Relaxed surfaces of GeZnCu2O4 (P2/c)

Miller indices refer to the conventional cell with roughly a = 6.0 Å, b = 6.0 Å, c = 5.2 Å, beta = 107.0°. A slab's termination, or an adsorbate's site, needn't be the most stable one. Unless it was free, the lattice is the bulk crystal's, which may come from another functional.

A (001) slab (12 Cu, 6 Ge, 24 O and 6 Zn atoms), relaxed in r2SCAN:
48
Lattice="5.9708 0 0 0 6.0753 0 0 0 27.4766" pbc="T T F"
O 0.078 0.635 7.102
O 0.283 4 7.248
Zn 5.27 2.345 7.642
Cu 2.053 4.038 7.652
Cu 1.857 0.58 7.753
Ge 5.112 5.318 7.778
O 3.867 3.939 7.901
O 3.679 0.589 8.23
O 5.389 5.416 9.601
O 5.363 2.127 9.675
Ge 4.139 0.776 10.066
Cu 1.169 2.082 10.125
Zn 4.138 3.74 10.059
Cu 1.19 5.421 10.166
O 2.956 2.135 10.516
O 2.97 5.423 10.671
O 4.648 0.652 11.935
O 4.658 3.953 12.086
Cu 0.454 0.645 12.518
Zn 3.468 2.327 12.528
Cu 0.469 3.993 12.515
Ge 3.463 5.31 12.527
O 2.251 3.954 12.95
O 2.228 0.635 13.102
O 3.941 5.44 14.375
O 3.918 2.121 14.527
Ge 2.706 0.765 14.95
Zn 2.701 3.749 14.948
Cu 5.7 2.082 14.962
Cu 5.715 5.43 14.958
O 1.511 2.122 15.391
O 1.521 5.423 15.542
O 3.199 0.652 16.806
O 3.213 3.94 16.96
Cu 4.979 0.654 17.311
Zn 2.031 2.335 17.418
Cu 5 3.993 17.351
Ge 2.031 5.299 17.411
O 0.806 3.948 17.802
O 0.78 0.66 17.876
O 2.49 5.486 19.246
O 2.302 2.136 19.576
Ge 1.057 0.758 19.698
Cu 4.313 5.495 19.723
Cu 4.116 2.037 19.825
Zn 0.899 3.73 19.834
O 5.887 2.075 20.229
O 0.121 5.44 20.375

A (12-1) slab (20 Cu, 10 Ge, 40 O and 10 Zn atoms), relaxed in r2SCAN:
80
Lattice="6.6472 0 0 1.4866 10.6466 0 0 0 25.5273" pbc="T T F"
O 4.2 2.9 7.104
O 5.618 0.082 7.216
O 2.887 5.867 7.244
O 1.632 8.281 7.455
Cu 2.725 2.007 7.655
Zn 5.772 2.032 7.732
Zn 4.399 4.66 7.745
Cu 5.466 10.01 7.652
Cu 1.332 5.057 7.922
Ge 3.227 7.468 7.94
O 3.753 9.275 7.856
Ge 1.973 10.086 7.896
Cu 6.651 7.571 7.96
O 1.115 1.182 8.061
O 6.449 4.142 8.402
O 4.996 6.848 8.377
O 1.715 9.956 9.692
O 5.544 2.143 9.804
O 2.98 7.286 9.764
O 4.284 4.735 9.86
Zn 0.735 1.29 10.152
Ge 6.001 3.902 10.175
Cu 1.351 6.524 10.239
Cu 6.779 9.133 10.207
Ge 4.712 6.576 10.28
Cu 4.008 1.351 10.431
Cu 2.665 3.985 10.356
Zn 3.449 9.285 10.416
O 6.372 5.766 10.667
O 5.199 8.336 10.707
O 1.038 3.247 10.839
O 2.457 0.533 10.987
O 5.597 3.65 12.111
O 4.212 6.408 12.069
O 0.257 1.135 12.351
O 2.943 9.254 12.385
Cu 2.678 5.541 12.588
Cu 3.965 2.931 12.657
Ge 0.626 2.982 12.734
Ge 1.954 0.362 12.793
Zn 5.982 5.671 12.775
Zn 4.732 8.319 12.752
Cu 5.262 0.412 12.87
Cu 1.389 8.449 12.939
O 1.124 4.737 13.143
O 2.323 2.208 13.176
O 5.117 10.34 13.417
O 6.502 7.582 13.458
O 6.77 2.81 14.541
O 1.542 0.096 14.689
O 5.515 5.654 14.82
O 4.342 8.224 14.86
Cu 5.22 1.992 15.097
Zn 7.265 4.705 15.111
Ge 6.002 7.414 15.247
Cu 1.402 10.005 15.171
Cu 3.936 4.857 15.32
Cu 2.716 7.467 15.288
Zn 1.845 2.053 15.376
Ge 4.714 10.088 15.352
O 3.683 1.2 15.724
O 6.43 9.255 15.667
O 2.352 4.034 15.836
O 1.087 6.704 15.763
O 5.718 7.142 17.15
O 4.265 9.848 17.125
O 1.465 2.161 17.467
Ge 2.093 3.904 17.632
Cu 4.063 6.419 17.567
Ge 7.487 6.522 17.587
Cu 2.735 8.933 17.605
O 6.961 4.715 17.671
Zn 3.455 1.312 17.795
Zn 6.315 9.33 17.782
Cu 6.502 1.337 17.872
Cu 5.248 3.98 17.875
O 2.435 5.71 18.073
O 3.61 3.261 18.311
O 1.18 8.123 18.283
O 5.028 0.444 18.424

A (010) slab (8 Cu, 4 Ge, 16 O and 4 Zn atoms), relaxed in r2SCAN:
32
Lattice="5.0763 0 0 -1.6974 5.7244 0 0 0 24.8652" pbc="T T F"
Zn 1.269 0 7.22
O 2.912 1.008 7.255
O 3.005 4.716 7.255
Cu 2.958 2.862 7.382
Ge 3.807 0 8.547
O 0.33 1.019 8.768
Cu 0.42 2.862 8.812
O 0.511 4.705 8.768
O 2.888 0.993 10.024
Cu 2.958 2.862 10.044
O 3.029 4.732 10.024
Ge 1.269 0 10.19
O 0.508 1.032 11.532
Cu 0.42 2.862 11.504
O 0.332 4.693 11.532
Zn 3.807 0 11.691
Zn 1.269 0 13.174
O 3.047 1.032 13.333
O 2.87 4.693 13.333
Cu 2.958 2.862 13.361
Ge 3.807 0 14.675
O 0.35 0.993 14.842
Cu 0.42 2.862 14.821
O 0.491 4.732 14.842
O 2.868 1.019 16.097
Cu 2.958 2.862 16.053
O 3.049 4.705 16.097
Ge 1.269 0 16.318
Cu 0.42 2.862 17.484
Zn 3.807 0 17.645
O 0.374 1.008 17.61
O 0.467 4.716 17.61

A (12-3) slab (28 Cu, 14 Ge, 56 O and 14 Zn atoms), relaxed in r2SCAN:
112
Lattice="9.0052 0 0 1.9054 13.262 0 0 0 24.7927" pbc="T T F"
O 1.675 5.018 7.048
Ge 8.947 0.173 7.075
Cu 0.67 3.526 7.22
Zn 9.892 6.666 7.335
O 9.03 8.395 7.281
O 8.714 2.028 7.364
Cu 10.257 9.801 7.496
O 2.338 11.237 7.487
O 1.425 0.066 8.437
O 9.548 13.228 8.463
Zn 7.17 2.003 8.577
Zn 2.781 4.856 8.637
Cu 8.629 11.627 8.621
O 4.387 9.95 8.7
O 7.525 10.181 8.716
Cu 2.493 1.561 8.763
O 3.554 3.021 8.795
O 6.192 3.642 8.77
Ge 8.028 8.448 8.795
Ge 3.544 11.518 8.787
O 8.512 6.485 8.926
Cu 3.202 8.548 8.901
Cu 7.36 5.028 8.972
O 2.159 7.053 8.953
O 6.545 8.092 9.808
Cu 5.479 6.596 9.932
Zn 5.932 10.126 9.936
Ge 4.855 3.378 10.031
O 4.307 5.198 10.041
Zn 8.804 0.14 10.168
O 5.508 1.537 10.242
O 1.424 4.924 10.236
Ge 9.887 6.682 10.246
O 9.207 8.526 10.213
O 4.948 12 10.176
Cu 4.257 0.161 10.263
Cu 10.33 9.995 10.327
O 2.496 11.435 10.319
O 8.188 2.05 10.376
Cu 9.278 3.514 10.366
Cu 2.481 1.705 11.544
O 3.613 3.138 11.511
O 6.186 3.587 11.538
Ge 6.807 1.777 11.599
Cu 7.407 4.991 11.63
Zn 2.917 5.062 11.633
O 9.276 13.235 11.628
O 1.326 0.279 11.675
O 8.613 6.431 11.691
O 2.025 7.055 11.716
Zn 7.74 8.374 11.706
Cu 3.191 8.491 11.747
O 7.009 10.315 11.714
Ge 3.791 11.757 11.728
Cu 8.13 11.793 11.681
O 4.374 9.904 11.774
Cu 4.429 0.052 13.046
O 5.15 11.9 13.019
Zn 8.885 0.169 13.087
O 5.594 1.487 13.077
O 8.012 2.112 13.101
O 6.294 8.263 13.118
Ge 5.733 10.048 13.064
Cu 10.4 10.012 13.112
O 2.516 11.49 13.079
Zn 4.703 3.48 13.16
Cu 9.217 3.552 13.162
Cu 5.138 6.837 13.248
Ge 9.818 6.766 13.193
O 9.254 8.57 13.165
O 1.434 4.956 13.255
O 4.007 5.405 13.282
Cu 7.346 5.028 14.427
O 8.437 6.493 14.417
Ge 6.738 1.861 14.547
Cu 3.362 8.382 14.529
O 7.028 10.37 14.474
Cu 8.2 11.81 14.465
O 7.417 0.017 14.579
O 6.195 3.618 14.557
O 2.112 7.006 14.551
Zn 7.82 8.403 14.624
O 4.577 9.804 14.617
O 3.313 3.345 14.752
Ge 2.765 5.165 14.762
Cu 2.141 1.947 14.861
Zn 3.592 11.679 14.857
O 1.075 0.451 14.984
O 5.46 1.49 15.84
Cu 9.264 3.514 15.821
O 8.112 2.058 15.867
Cu 6.322 13.257 15.892
Ge 8.597 0.094 15.997
O 1.427 4.901 16.022
O 4.065 5.521 15.997
Cu 5.127 6.981 16.03
Ge 5.98 10.287 16.005
O 2 11.623 16.077
O 5.137 11.855 16.093
Zn 4.839 3.687 16.156
Zn 9.455 6.54 16.216
Cu 9.901 10.178 16.172
O 8.982 8.577 16.33
O 6.194 8.477 16.356
O 7.187 10.567 17.306
Cu 8.273 12.004 17.297
O 7.91 6.514 17.429
O 7.595 0.147 17.512
Zn 6.733 1.877 17.457
Cu 6.949 5.017 17.572
O 5.944 3.524 17.745
Ge 7.678 8.37 17.718
